Relaxed structures: amorphous SiO2/HfO2 with an oxide layer of 50% B and 50% Ho

Each slab has the added oxide between SiO2 below and HfO2 above. Learned potentials melted, quenched and relaxed it. DFT then relaxed only its middle, for up to 12 steps.

A slab (B4Hf24Ho4O108Si24), relaxed in r2SCAN:
164
Lattice="10.5 0 0 0 10.5 0 0 0 29" pbc="T T F"
O 5.676 0.878 5.324
O 5.989 3.707 5.456
O 4.788 8.552 5.54
O 7.83 5.786 5.731
O 5.156 6.067 6.087
Si 5.198 10.013 6.143
Si 5.959 2.256 6.206
Si 6.423 5.077 6.232
O -0.001 6.681 6.179
O 2.629 6.923 6.218
Si 4.192 7.309 6.446
O 2.158 2.069 6.6
O 1.403 4.589 6.596
Si 8.938 6.659 6.586
O 8.448 8.192 6.579
O 8.978 0.225 6.814
O 7.445 2.252 6.829
O 3.774 10.405 6.812
Si 1.363 6.176 6.919
O 10.113 2.678 7.122
O 6.44 9.789 7.164
O 4.737 2.256 7.306
Si 1.163 3.161 7.282
Si 3.377 1.341 7.396
Si 8.837 1.728 7.427
Si 8.029 9.513 7.372
O 6.666 4.734 7.826
O 4.245 7.67 8.043
O 8.926 6.031 8.097
O 1.363 6.406 8.546
O 6.693 7.176 8.667
O 1.645 3.34 8.838
Si 7.486 5.762 8.78
O 2.813 1.052 8.893
O 8.643 1.626 9.034
O 8.263 9.516 8.982
Si 5.213 7.354 9.284
Si 2.222 2.228 9.862
Si 8.482 0.273 9.976
O 4.741 6.01 10.082
Si 1.084 6.648 10.096
O 0.618 8.18 10.155
O 7.708 5.544 10.357
O 5.264 8.51 10.423
O 3.483 2.842 10.623
O 1.006 1.844 10.868
O 0.028 5.682 10.877
O 9.717 10.283 10.912
O 7.281 0.73 10.978
O 2.356 6.323 11.072
O 6.062 3.06 11.218
O 8.874 2.706 11.406
Si 10.246 8.801 11.398
Si 3.892 6.044 11.459
O 8.912 7.839 11.476
Si 7.349 2.19 11.697
Si 8.005 6.512 11.659
Si 4.536 3.133 11.801
Si 10.377 2.338 11.926
Si 5.507 8.268 12.045
O 6.604 7.062 12.218
O 4.141 4.673 12.275
Si 10.337 5.245 12.441
O 4.139 7.347 12.449
O 0.409 3.726 12.581
O 8.732 5.469 12.698
O 0.686 8.754 12.68
O 5.724 9.585 12.848
O 4.265 2.223 13.084
O 10.16 1.315 13.156
O 7.139 2.158 13.311
O 0.536 5.922 13.723
Ho 2.062 7.494 13.812
B 0.465 0.906 14.174
Ho 5.326 0.618 14.299
O 1.748 1.236 14.386
B 7.948 2.11 14.463
Ho 3.023 3.374 14.771
O 3.698 9.782 14.765
O 7.824 0.819 14.991
O 8.549 3.131 15.045
O 3.147 5.692 14.979
O 10.41 0.014 15.11
Ho 9.959 4.694 15.604
O 1.384 8.235 15.645
O 4.588 2.27 15.703
O 1.116 3.44 15.809
Hf 2.183 10.127 15.821
Si 8.911 10.408 15.856
O 8.211 8.996 16.005
B 3.496 6.312 16.161
O 4.637 7.021 16.315
O 9.265 0.806 17.191
O 2.594 1.145 17.207
O 2.586 6.239 17.228
O 9.882 6.267 17.194
O 6.708 6.278 17.273
O 6.408 1.027 17.544
B 5.465 7.106 17.48
O 6.438 3.608 17.648
O 9.784 3.575 17.636
O 3.062 3.7 17.587
O 2.651 9.125 17.573
Hf 4.761 2.445 17.712
Hf 1.259 2.682 17.746
Hf 8.113 7.772 17.715
Hf 1.143 7.731 17.776
O 6.083 8.44 17.779
O 9.965 8.824 17.78
Hf 8.027 2.33 18.028
O 4.802 6.376 18.681
O 0.896 1.105 19.038
Hf 6.473 5.127 19.03
Hf 3.012 5.213 19.021
O 4.468 1.089 19.149
Hf 9.886 5.165 19.068
Hf 6.138 10.122 19.053
Hf 9.814 10.337 19.129
Hf 2.789 10.393 19.11
O 1.132 6.319 19.248
O 8.236 6.333 19.277
O 1.21 3.833 19.438
O 8.007 9.055 19.404
O 8.187 1.101 19.506
O 8.134 3.803 19.548
O 4.663 3.914 19.528
O 1.131 9.059 19.589
O 4.464 9.157 19.633
O 2.852 4.979 21.195
O 6.349 4.982 21.195
O 9.842 4.983 21.196
O 2.85 10.229 21.196
O 6.35 10.233 21.197
O 9.843 10.234 21.197
O 2.855 2.453 21.387
O 6.355 2.456 21.393
O 9.854 2.457 21.393
O 2.856 7.704 21.388
O 6.356 7.706 21.393
O 9.854 7.708 21.393
Hf 1.105 3.57 21.679
Hf 4.605 3.571 21.68
Hf 8.103 3.573 21.682
Hf 1.105 8.82 21.68
Hf 4.606 8.82 21.681
Hf 8.104 8.823 21.684
Hf 2.855 0.984 22.779
Hf 6.355 0.985 22.782
Hf 9.854 0.987 22.782
Hf 2.855 6.233 22.778
Hf 6.355 6.233 22.781
Hf 9.854 6.236 22.781
O 1.102 4.941 23.148
O 1.102 10.191 23.149
O 1.107 2.132 23.206
O 4.603 2.132 23.207
O 8.106 2.135 23.208
O 4.604 4.939 23.151
O 8.1 4.943 23.154
O 1.107 7.381 23.205
O 4.604 7.381 23.207
O 8.106 7.384 23.209
O 4.605 10.19 23.152
O 8.1 10.194 23.157

A slab (B4Hf24Ho4O108Si24), relaxed in r2SCAN:
164
Lattice="10.5 0 0 0 10.5 0 0 0 29" pbc="T T F"
O 1.223 1.496 5.315
O 0.797 4.043 5.308
O 8.543 4.627 5.284
O 10.306 6.548 5.306
O 5.775 4.204 5.545
O 3.434 2.932 5.6
O 0.224 9.252 5.644
Si 10.056 5 5.789
Si 1.808 2.898 5.924
Si 1.114 0.074 6.097
Si 7.151 4.893 6.108
O 6.842 6.506 6.14
O 2.092 7.518 6.136
O 2.669 10.062 6.15
Si 0.482 7.724 6.188
O 4.549 8.046 6.446
Si 4.738 3.371 6.502
Si 3.081 8.616 6.784
Si 5.918 7.465 7.077
O 5.706 2.26 7.273
O 10.038 4.964 7.42
O 0.391 0.531 7.465
O 8.363 1.619 7.65
O 1.788 3.089 7.562
O 7.397 4.171 7.555
O 6.677 8.809 7.559
O 4.088 4.281 7.699
O 0.072 7.45 7.764
Si 7.131 2.637 8.039
Si 9.507 0.617 8.272
O 2.691 8.867 8.349
Si 2.647 4.184 8.434
O 1.87 5.605 8.424
Si 0.286 5.98 8.444
O 5.611 6.534 8.37
O 8.942 9.605 8.377
Si 7.537 9.067 8.905
O 7.101 2.683 9.659
O 6.702 10.223 9.701
O 9.899 1.084 9.81
Si 6.377 6.543 9.821
O 7.521 7.712 9.771
O 2.873 3.604 9.874
O 10.248 5.741 9.931
Si 2.735 9.345 9.892
O 3.963 10.43 9.942
O 7.192 5.216 10.136
O 1.303 9.909 10.434
Si 5.417 10.375 10.675
Si 7.448 3.79 10.792
O 3.12 8.135 10.893
Si 0.436 0.677 10.999
O 5.281 6.68 10.984
O 1.571 1.778 11.302
Si 2.298 3.197 11.298
O 9.014 3.778 11.262
Si 10.193 4.923 11.334
O 5.605 1.234 11.483
O 1.153 4.279 11.71
O 5.394 9.17 11.741
Si 4.458 7.828 11.779
O 3.711 3.03 12.082
O 6.415 3.57 12.056
Si 5.218 2.511 12.332
O 10.15 0.518 12.444
O 9.826 5.968 12.462
O 8.321 7.811 12.946
B 9.423 7.074 13.145
O 4.151 7.473 13.282
O 5.182 1.95 13.917
Si 9.911 0.959 14.017
O 9.754 2.594 14.2
O 10.145 7.408 14.29
O 3.609 3.584 14.456
O 8.524 0.273 14.635
B 3.982 2.277 14.601
B 8.856 3.464 14.757
O 0.682 0.52 14.93
O 7.505 3.14 14.893
Ho 8.23 8.504 14.943
O 6.712 6.825 15.208
O 9.122 4.708 15.295
Ho 4.541 7.792 15.303
O 3.438 1.336 15.377
O 3.042 6.082 15.505
Ho 6.723 1.193 15.688
Si 3.541 4.575 15.725
Hf 7.181 5.08 15.833
O 2.461 8.842 15.809
Ho 1.024 7.178 15.852
O 5.951 9.547 15.935
Hf 2.071 0.16 16.289
O 5.137 4.555 16.263
O 2.449 3.795 16.623
O 9.896 8.562 16.628
O 6.524 2.535 17.466
O 4.483 7.73 17.613
O 7.584 0.276 17.729
O 3.909 0.129 17.82
O 0.554 0.305 17.828
O 7.228 5.458 17.817
O 0.792 6.047 17.812
O 7.475 8.252 17.948
Hf 5.651 9.298 18.007
Hf 9.156 9.494 18.165
Hf 5.624 4.191 18.376
Hf 1.849 4.347 18.377
O 3.814 5.104 18.446
O 0.002 3.424 19
O 2.358 2.483 19.054
Hf 7.185 1.572 19.28
O 8.208 3.269 19.399
B 9.309 4.026 19.398
Hf 7.422 6.851 19.437
Hf 3.862 1.188 19.51
Hf 0.603 1.38 19.511
Hf 3.983 6.898 19.451
O 2.285 7.977 19.467
O 5.331 2.653 19.644
Hf 0.64 6.972 19.608
O 9.374 8.01 19.566
O 5.723 0.117 19.821
O 9.208 0.455 19.836
O 5.73 7.974 19.755
O 9.276 5.332 19.898
O 5.853 5.463 19.988
O 2.142 0.214 20.099
O 2.02 5.449 20.098
O 3.939 1.383 21.648
O 7.444 1.383 21.648
O 0.432 1.387 21.653
O 0.442 6.639 21.662
O 3.948 6.638 21.654
O 7.443 6.636 21.657
O 3.942 4.11 21.839
O 7.442 4.108 21.848
O 3.938 9.358 21.847
O 7.442 9.355 21.849
O 0.439 4.112 21.851
O 0.437 9.358 21.854
Hf 2.193 5.229 22.138
Hf 5.692 5.227 22.136
Hf 9.19 5.228 22.144
Hf 2.188 10.475 22.137
Hf 5.691 10.472 22.131
Hf 9.188 10.475 22.137
Hf 0.438 2.64 23.238
Hf 3.94 2.64 23.23
Hf 7.439 2.635 23.234
Hf 0.439 7.891 23.247
Hf 3.941 7.889 23.241
Hf 7.44 7.888 23.244
O 2.188 1.348 23.605
O 5.691 1.344 23.6
O 9.186 1.345 23.611
O 2.198 6.597 23.612
O 5.691 6.594 23.613
O 9.189 6.596 23.619
O 2.193 3.788 23.66
O 5.687 3.786 23.66
O 9.188 3.787 23.668
O 2.189 9.04 23.668
O 5.69 9.037 23.664
O 9.188 9.039 23.672

A slab (B4Hf24Ho4O108Si24), relaxed in r2SCAN:
164
Lattice="10.5 0 0 0 10.5 0 0 0 29" pbc="T T F"
O 5.078 5.465 5.308
O 4.267 8.167 5.254
O 4.216 2.88 5.383
O 3.462 0.288 5.497
O 9.48 2.924 5.694
O 6.843 3.628 5.747
O 1.594 2.156 5.777
Si 5.203 6.975 5.933
O 1.657 8.867 5.893
Si 5.261 3.991 6.008
O 6.788 7.422 6.036
Si 3.259 9.254 6.005
O 10.28 0.239 6.13
Si 3.172 1.799 6.054
O 8.656 5.58 6.217
Si 0.085 1.847 6.326
Si 8.335 3.964 6.321
O 9.494 8.159 6.266
Si 0.212 9.227 6.617
Si 8.275 7.118 6.697
O 4.516 6.729 7.373
O 4.916 3.97 7.62
O 3.715 9.208 7.575
O 3.427 1.845 7.665
O 0.013 2.103 7.927
O 8.313 3.641 7.902
O 0.502 9.185 8.235
O 8.092 7.309 8.318
Si 3.869 7.798 8.373
Si 4.4 2.756 8.593
Si 9.313 2.744 8.795
O 2.362 7.375 8.801
O 5.733 1.923 8.988
Si 1.039 8.123 9.329
O 8.431 1.517 9.37
O 10.351 7.057 9.614
Si 8.739 7.147 9.82
O 4.652 7.812 9.819
O 9.954 3.732 9.885
Si 6.972 1.871 9.98
O 3.64 3.246 9.95
O 7.104 3.385 10.478
O 8.193 5.82 10.567
O 5.618 5.552 10.739
O 1.427 8.928 10.677
O 3.349 0.757 10.813
O 8.463 8.409 10.843
O 6.633 0.674 10.986
Si 2.915 2.317 11.048
Si 7.014 4.844 11.13
Si 4.695 6.828 11.148
O 1.379 2.691 11.191
Si 0.218 3.824 11.28
O 3.202 6.206 11.407
O 0.847 5.272 11.575
Si 1.254 9.04 12.274
Si 3.617 0.487 12.426
Si 1.963 6.073 12.42
Si 8.754 8.829 12.398
O 9.704 3.495 12.484
O 5.168 7.454 12.549
Si 6.604 0.574 12.588
O 10.231 9.517 12.577
O 3.435 2.196 12.669
O 7.132 4.534 12.695
O 1.466 7.554 12.923
O 2.412 10.021 12.877
O 5.068 0.085 12.969
O 7.634 9.863 12.985
O 6.938 2.032 13.124
O 8.8 7.471 13.274
B 6.917 3.39 13.602
O 2.282 5.361 13.834
Si 9.583 3.882 14.048
B 8.64 6.454 14.164
O 9.689 5.511 14.308
O 5.734 3.697 14.372
O 8.098 3.51 14.599
Ho 3.627 3.657 14.559
Ho 5.466 7.224 14.641
O 0.308 3.015 14.731
O 7.525 6.394 14.94
O 0.815 0.653 15.105
B 0.009 1.735 15.297
O 1.62 8.918 15.487
Ho 2.006 6.876 15.65
B 0.639 9.841 15.605
O 4.178 5.603 15.723
O 4.491 8.634 15.777
O 3.659 2.114 15.899
O 9.386 1.683 16.053
Ho 6.735 4.61 16.067
O 9.972 9.471 16.238
O 0.674 6.365 17.328
O 6.053 6.45 17.355
O 5.231 0.379 17.648
O 5.4 3.704 17.597
Hf 4.101 9.188 17.573
O 2.7 0.193 17.722
O 8.045 3.924 17.699
O 3.092 7.24 17.697
O 7.876 0.276 17.82
Hf 3.959 2 17.77
O 2.87 3.914 17.786
Hf 9.088 2.017 17.94
Hf 4.267 5.489 17.938
O 8.567 7.263 17.951
Hf 9.251 9.237 18.035
O 0.015 3.492 18.247
Hf 9.552 5.437 18.26
O 10.332 0.647 18.665
O 5.574 8.773 18.977
O 0.415 8.763 19.057
Hf 6.849 7.144 19.168
Hf 1.642 7.179 19.216
Hf 1.581 0.046 19.339
Hf 6.51 0.204 19.264
Hf 6.601 3.697 19.35
Hf 1.633 3.885 19.333
O 5.44 2.023 19.52
O 2.509 1.993 19.649
O 5.538 5.474 19.577
O 8.013 2.084 19.742
O 2.905 5.532 19.731
O 0.346 5.599 19.744
O 2.844 8.928 19.75
O 8.108 5.444 19.774
O 7.983 9.032 19.773
O 1.638 0.241 21.418
O 6.887 0.238 21.419
O 1.638 3.739 21.42
O 6.885 3.74 21.42
O 1.637 7.24 21.418
O 6.888 7.236 21.418
O 4.165 0.241 21.619
O 9.418 0.237 21.618
O 4.165 3.743 21.618
O 9.415 3.735 21.619
O 4.166 7.241 21.616
O 9.416 7.238 21.616
Hf 3.055 1.991 21.903
Hf 8.304 1.986 21.904
Hf 3.054 5.492 21.903
Hf 8.305 5.487 21.903
Hf 3.055 8.99 21.903
Hf 8.306 8.989 21.903
Hf 0.394 0.236 23.006
Hf 5.64 0.239 23.006
Hf 0.391 3.735 23.006
Hf 5.64 3.74 23.007
Hf 0.39 7.236 23.005
Hf 5.643 7.239 23.005
O 1.689 1.988 23.376
O 4.495 1.992 23.431
O 6.935 1.988 23.375
O 9.748 1.986 23.431
O 1.689 5.49 23.377
O 4.498 5.493 23.43
O 6.939 5.491 23.378
O 9.748 5.487 23.428
O 1.689 8.988 23.376
O 4.497 8.989 23.43
O 6.938 8.991 23.375
O 9.748 8.986 23.43

A slab (B4Hf24Ho4O108Si24), relaxed in r2SCAN:
164
Lattice="10.5 0 0 0 10.5 0 0 0 29" pbc="T T F"
O 6.141 0.869 5.27
O 5.346 5.989 5.448
O 4.824 8.987 5.39
O 6.362 3.542 5.496
O 8.602 1.873 5.556
O 3.577 0.885 5.89
Si 7.016 2.098 5.896
Si 4.957 0.007 5.998
O 0.947 1.643 6.03
O 10.083 3.88 6.019
O 1.465 5.712 6.124
O 9.335 6.486 6.08
Si 5.143 7.518 6.058
Si 9.977 2.309 6.365
Si 5.979 4.816 6.426
O 6.708 7.78 6.538
Si 10.425 5.354 6.576
Si 2.174 0.802 6.71
O 1.809 9.721 6.682
O 3.753 7.246 6.921
Si 7.979 6.825 6.956
O 7.331 5.355 7.145
Si 2.366 6.455 7.275
O 6.782 2.084 7.509
O 5.356 10.391 7.595
O 5.014 4.557 7.706
O 1.222 7.476 7.82
O 9.706 1.882 7.912
Si 1.21 9.049 8.03
O 10.347 5.186 8.191
O 2.41 1.189 8.306
O 8.545 7.534 8.276
O 10.334 9.829 8.305
Si 6.513 0.741 8.366
O 2.702 5.34 8.402
O 7.905 10.429 8.385
Si 9.359 0.531 8.746
Si 4.13 4.897 9.023
O 2.087 9.434 9.412
Si 2.356 0.509 9.748
Si 10.286 4.827 9.748
O 6.14 1.051 9.919
O 4.427 6.226 9.937
Si 8.887 7.47 9.903
O 4.414 3.68 10.049
O 9.963 3.309 10.194
O 9.101 5.808 10.231
O 9.299 0.834 10.318
O 10.23 8.228 10.396
O 3.696 0.682 10.558
O 1.107 5.147 10.598
O 1.268 1.279 10.654
Si 10.308 1.929 10.937
O 7.701 7.677 10.96
Si 5.119 1.003 11.159
Si 5.304 3.971 11.428
O 6.808 4.431 11.365
Si 4.032 6.494 11.5
O 4.762 7.878 11.813
O 2.448 6.732 11.943
O 5.24 2.411 12.043
Si 1.231 5.585 12.168
Ho 7.961 6.015 12.248
Ho 0.861 8.526 12.203
O 4.436 5.096 12.251
O 5.312 10.449 12.386
O 10.133 1.999 12.515
O 10.496 6.539 12.649
Si 4.432 9.077 12.868
O 2.853 9.32 12.907
O 1.566 4.368 13.104
O 6.713 6.754 13.779
O 9.895 10.094 13.761
O 7.946 1.291 13.902
Si 9.53 1.279 13.859
B 6.543 8.017 14.144
Ho 5.94 1.775 14.181
O 5.306 8.688 14.196
O 3.522 1.751 14.538
O 7.663 8.776 14.473
Ho 1.688 3.007 14.689
O 6.524 3.686 14.727
O 10.391 1.932 15.025
Si 9.078 9.284 14.972
O 10.148 8.127 15.368
B 3.613 0.854 15.55
B 6.716 4.642 15.638
O 4.965 0.687 16.019
O 2.564 0.218 16.144
O 1.559 6.985 16.129
O 7.968 4.927 16.229
O 5.626 5.308 16.183
B 0.691 7.98 16.272
O 8.786 10.194 16.278
O 1.915 4.186 16.412
O 0.756 8.848 17.406
Hf 1.95 5.632 17.604
O 7.096 1.855 17.807
O 3.573 7.097 17.817
O 7.128 7.153 17.831
Hf 5.294 6.01 17.922
Hf 1.914 0.191 18.039
Hf 8.618 0.402 18.044
Hf 5.231 0.779 18.003
O 3.399 1.814 17.967
Hf 8.534 5.609 17.956
O 10.438 6.315 18.042
O 0.064 1.217 18.068
O 3.909 4.686 18.557
O 3.91 9.874 18.575
O 6.688 9.969 18.616
O 9.047 3.895 18.92
O 6.686 4.801 18.892
O 1.481 4.054 19.148
O 9.055 9.303 19.204
Hf 0.135 7.974 19.31
Hf 0.081 2.696 19.464
Hf 7.191 2.993 19.456
Hf 3.289 3.072 19.456
Hf 3.388 8.172 19.482
Hf 7.235 8.247 19.472
O 1.66 9.364 19.62
O 5.299 2.017 19.81
O 1.831 6.834 19.904
O 8.773 6.872 19.935
O 5.324 7.286 19.866
O 1.813 1.593 19.972
O 8.733 1.603 19.961
O 0.048 2.857 21.585
O 3.542 2.859 21.583
O 7.05 2.856 21.582
O 0.047 8.106 21.58
O 3.542 8.108 21.58
O 7.05 8.107 21.577
O 0.051 0.33 21.774
O 3.55 0.334 21.774
O 7.051 0.331 21.776
O 0.053 5.579 21.776
O 3.55 5.582 21.775
O 7.052 5.58 21.769
Hf 5.301 1.448 22.066
Hf 8.802 1.448 22.067
Hf 1.8 1.451 22.067
Hf 1.8 6.699 22.066
Hf 5.302 6.698 22.061
Hf 8.803 6.697 22.063
Hf 0.051 4.113 23.169
Hf 3.55 4.116 23.166
Hf 7.052 4.114 23.162
Hf 0.05 9.361 23.165
Hf 3.55 9.365 23.164
Hf 7.051 9.361 23.163
O 1.799 2.823 23.539
O 5.3 2.824 23.534
O 8.801 2.821 23.538
O 1.798 8.073 23.535
O 5.301 8.072 23.529
O 8.8 8.07 23.532
O 1.801 0.014 23.594
O 5.3 0.013 23.593
O 8.801 0.011 23.594
O 1.803 5.266 23.596
O 5.303 5.264 23.59
O 8.8 5.264 23.592

A slab (B4Hf24Ho4O108Si24), relaxed in r2SCAN:
164
Lattice="10.5 0 0 0 10.5 0 0 0 29" pbc="T T F"
O 1.266 4.502 5.304
O 0.423 7.21 5.412
O 9.204 5.132 5.481
O 2.024 1.841 5.629
O 6.231 4.824 5.669
O 7.524 7.031 5.737
O 1.295 9.807 5.697
O 6.347 9.361 5.819
Si 0.225 5.643 5.868
O 9.134 9.117 5.852
O 3.734 3.728 6.013
Si 2.143 3.384 6.133
Si 7.704 5.474 6.075
Si 0.193 8.676 6.137
O 3.873 10.435 6.221
Si 7.675 8.526 6.299
Si 2.305 0.413 6.363
Si 4.957 4.532 6.697
Si 5.14 9.681 6.894
O 4.251 5.845 7.336
O 0.579 5.734 7.462
O 7.866 5.01 7.624
O 4.654 8.32 7.633
O 1.551 3.405 7.675
O 0.396 8.59 7.729
O 2.048 0.667 7.946
O 5.615 3.677 7.914
O 7.579 8.41 7.924
O 5.914 10.472 8.095
O 7.849 2.363 8.363
Si 7.139 3.821 8.443
Si 4.088 7.032 8.423
Si 1.022 4.642 8.586
O 2.556 7.418 8.773
Si 7.001 9.549 8.919
Si 1.189 8.236 9.077
O 10.347 1.403 9.175
O 8.251 10.466 9.338
Si 1.294 0.685 9.358
Si 8.744 1.488 9.466
O 10.251 4.656 9.62
O 2.265 4.887 9.634
O 4.879 6.626 9.764
O 0.249 7.25 9.939
O 1.289 9.636 9.881
O 7.098 4.149 9.995
O 6.286 9.058 10.267
O 2.224 1.518 10.377
Si 10.11 5.969 10.666
O 8.581 1.974 11
O 8.528 6.08 10.96
Si 2.259 4.936 11.255
Si 7.409 4.965 11.323
Si 4.841 6.443 11.375
O 5.939 5.368 11.832
O 0.799 5.523 11.787
O 3.296 6.079 11.783
Si 2.326 1.978 11.914
O 2.703 3.561 11.927
Si 6.258 8.963 11.885
O 5.278 7.722 12.194
O 7.753 8.803 12.39
O 0.845 1.86 12.533
Si 8.03 2.431 12.457
O 8.082 4.082 12.492
O 9.896 7.69 12.473
O 2.784 9.085 12.609
B 9.105 8.74 12.683
O 5.39 10.107 12.652
O 3.385 1.168 12.8
O 6.619 1.9 12.859
Ho 1.474 7.519 13.164
Si 3.809 10.126 13.188
O 9.617 9.913 13.258
O 9.044 2.175 13.717
Si 0.131 1.979 13.966
B 10.489 9.908 14.314
Ho 6.115 0.954 14.687
O 0.386 0.632 14.834
O 0.522 3.283 14.807
O 2.092 6.422 14.807
O 0.528 8.767 14.796
O 4.08 10.048 14.801
O 7.562 10.015 15.366
Ho 8.77 4.122 15.554
O 7.115 7.639 15.581
Hf 1.711 4.733 15.738
O 4.078 1.842 15.835
O 3.642 4.153 15.788
B 7.811 8.797 15.849
O 7.056 2.514 15.884
O 10.31 5.584 15.879
B 4.13 3.088 16.455
Ho 0.44 7.546 16.604
Hf 3.689 0.07 16.72
O 8.768 8.517 16.922
O 2.533 8.674 17.158
O 8.11 5.377 17.251
O 5.654 0.423 17.358
O 9.202 3.056 17.359
O 1.548 3.382 17.432
O 1.871 0.596 17.514
O 1.931 5.987 17.495
Hf 6.988 7.034 17.494
O 5.161 8.413 17.477
O 5.326 5.87 17.601
O 9.043 0.592 17.666
Hf 7.313 1.672 17.662
O 4.655 3.155 17.736
Hf 3.656 7.069 17.941
Hf 0.264 1.812 18.006
O 0.216 8.455 18.668
Hf 8.998 9.506 18.916
O 7.123 3.142 19.01
Hf 5.472 4.438 19.011
Hf 8.824 4.409 18.972
Hf 1.601 4.58 19.032
O 7.274 8.36 19.039
Hf 1.923 9.555 19.033
Hf 5.541 9.629 19.064
O 3.74 0.185 19.264
O 10.473 5.669 19.419
O 0.225 0.362 19.539
O 7.147 0.382 19.486
O 0.101 3.119 19.49
O 3.576 5.354 19.452
O 7.138 5.652 19.527
O 3.458 8.123 19.539
O 1.872 4.443 21.142
O 5.376 4.434 21.145
O 8.872 4.438 21.143
O 1.867 9.689 21.142
O 5.373 9.685 21.148
O 8.864 9.688 21.146
O 1.872 1.713 21.344
O 8.87 1.713 21.346
O 1.87 6.965 21.328
O 5.369 6.959 21.336
O 8.867 6.962 21.332
O 5.373 1.71 21.351
Hf 0.119 0.599 21.632
Hf 3.62 0.599 21.638
Hf 7.121 0.596 21.639
Hf 0.119 5.848 21.62
Hf 3.618 5.846 21.626
Hf 7.119 5.843 21.626
Hf 1.872 3.184 22.728
Hf 5.374 3.181 22.733
Hf 8.874 3.184 22.73
Hf 1.868 8.429 22.721
Hf 5.37 8.426 22.726
Hf 8.868 8.427 22.724
O 0.121 4.473 23.093
O 3.619 4.472 23.098
O 7.124 4.471 23.101
O 0.12 7.277 23.148
O 0.115 9.718 23.097
O 3.615 9.717 23.1
O 7.118 9.715 23.106
O 0.123 2.033 23.159
O 3.622 2.033 23.165
O 7.124 2.03 23.167
O 3.617 7.277 23.152
O 7.119 7.275 23.153

A slab (B4Hf24Ho4O108Si24), relaxed in r2SCAN:
164
Lattice="10.5 0 0 0 10.5 0 0 0 29" pbc="T T F"
O 4.432 2.27 5.243
O 1.666 3.479 5.36
O 6.175 0.134 5.528
O 9.395 3.806 5.587
O 7.003 2.709 5.661
O 8.606 9.774 5.912
Si 5.783 1.675 5.97
Si 3.135 2.977 5.976
O 7.207 5.324 6.203
O 6.801 7.912 6.185
O 0.163 8.031 6.235
Si 0.353 3.848 6.311
Si 7.929 3.869 6.313
Si 7.053 9.508 6.354
O 0.58 0.2 6.468
O 3.737 4.37 6.541
O 2.503 6.864 6.687
Si 10.016 9.482 6.651
O 0.433 5.36 6.928
O 2.725 1.775 6.981
Si 6.63 6.561 7.09
Si 0.928 6.899 7.141
Si 3.577 5.791 7.287
O 5.041 6.431 7.378
Si 1.262 1.297 7.471
O 0.365 2.667 7.458
O 5.627 1.62 7.604
O 8.175 3.65 7.9
O 6.676 9.743 7.927
O 9.646 9.429 8.219
O 7.392 6.573 8.534
Si 6.426 0.661 8.662
O 2.892 5.455 8.718
O 0.65 7.372 8.696
O 1.536 0.612 8.9
O 7.923 1.244 8.925
Si 7.959 2.85 9.276
Si 10.18 8.43 9.406
O 3.781 3.006 9.8
O 6.471 3.227 9.832
O 5.541 0.826 10.048
Si 3.343 4.584 10.018
Si 7.563 7.372 10.015
O 3.083 9.505 10.108
O 9.165 7.473 10.203
Si 1.705 10.334 10.259
Si 5.177 2.432 10.409
O 7.097 8.884 10.382
O 9.016 3.07 10.482
O 4.758 5.191 10.502
O 0.437 9.351 10.491
O 4.824 7.748 10.886
O 2.243 4.778 11.183
O 6.943 6.357 11.168
Si 3.612 8.675 11.376
O 1.85 0.802 11.521
Si 5.353 6.33 11.458
O 2.45 7.73 11.925
O 5.184 2.493 12.032
Si 8.984 2.649 12.067
Ho 6.673 10.025 12.076
O 7.463 1.929 12.326
O 10.037 1.497 12.414
O 4.329 9.793 12.413
B 6.363 2.8 12.707
Hf 2.501 5.922 12.747
Si 0.965 0.881 12.878
O 4.583 6.085 12.905
O 9.187 3.894 13.036
O 8.485 9.225 13.13
B 7.779 8.045 13.469
O 6.418 8.182 13.483
O 0.735 9.94 13.527
O 6.5 3.782 13.566
O 8.581 6.995 13.747
O 1.837 1.837 13.839
B 4.216 9.629 13.831
O 0.998 6.638 13.944
Hf 10.241 8.292 13.998
O 2.494 4.446 14.211
O 3.636 8.55 14.298
O 4.917 0.092 14.563
Hf 8.184 4.358 14.694
Si 2.286 2.945 14.906
Ho 5.022 7.043 14.973
O 9.687 5.235 15.605
Hf 1.109 5.44 15.643
O 6.901 5.804 15.612
O 8.171 2.614 15.709
O 0.987 3.35 15.821
O 7.034 0.473 15.937
O 3.51 2.564 15.851
O 10.141 8.481 15.896
Si 5.507 10.412 16.106
O 3.209 6.594 16.178
B 7.939 1.438 16.366
O 5.144 8.863 16.513
Si 7.084 6.089 17.187
O 4.96 0.758 17.413
O 8.717 1.164 17.487
O 0.903 6.191 17.453
O 5.577 6.609 17.64
O 1.796 0.945 17.701
O 8.431 6.883 17.7
Ho 0.127 2.46 17.779
Hf 3.659 7.785 17.767
Hf 10.348 7.896 17.763
Hf 3.493 2.308 17.873
O 1.8 8.583 17.997
O 7.2 4.737 18.107
O 2.007 3.523 18.244
O 4.731 3.607 18.723
O 10.007 4.098 19.043
O 10.167 9.437 19.02
O 7.028 9.502 18.997
O 3.82 9.255 19.228
Hf 1.744 10.294 19.249
Hf 8.573 0.218 19.334
Ho 1.493 5.221 19.28
Hf 5.323 5.324 19.31
Hf 5.388 0.032 19.367
Hf 8.715 5.51 19.386
O 3.544 6.397 19.404
O 3.461 1.26 19.754
O 10.48 1.315 19.769
O 10.309 6.73 19.762
O 6.932 1.407 19.873
O 6.935 6.414 19.968
O 1.693 0.145 21.458
O 5.195 0.149 21.458
O 8.701 0.144 21.458
O 1.692 5.395 21.459
O 5.191 5.397 21.457
O 8.701 5.396 21.458
O 1.693 2.673 21.654
O 5.189 2.676 21.651
O 8.69 2.673 21.656
O 1.689 7.923 21.657
O 5.189 7.924 21.654
O 8.687 7.922 21.656
Hf 3.441 1.561 21.941
Hf 6.939 1.563 21.942
Hf 10.441 1.56 21.941
Hf 3.438 6.812 21.943
Hf 6.937 6.812 21.944
Hf 10.438 6.81 21.944
Hf 1.692 4.146 23.043
Hf 5.19 4.147 23.041
Hf 8.693 4.147 23.043
Hf 1.69 9.397 23.043
Hf 5.19 9.398 23.043
Hf 8.69 9.396 23.043
O 3.44 0.192 23.414
O 6.942 0.192 23.413
O 10.442 0.19 23.416
O 3.44 5.443 23.416
O 6.941 5.441 23.413
O 10.443 5.441 23.418
O 3.442 3.001 23.468
O 6.938 3.002 23.467
O 10.442 3 23.465
O 10.437 8.25 23.468
O 3.441 8.252 23.468
O 6.936 8.251 23.471
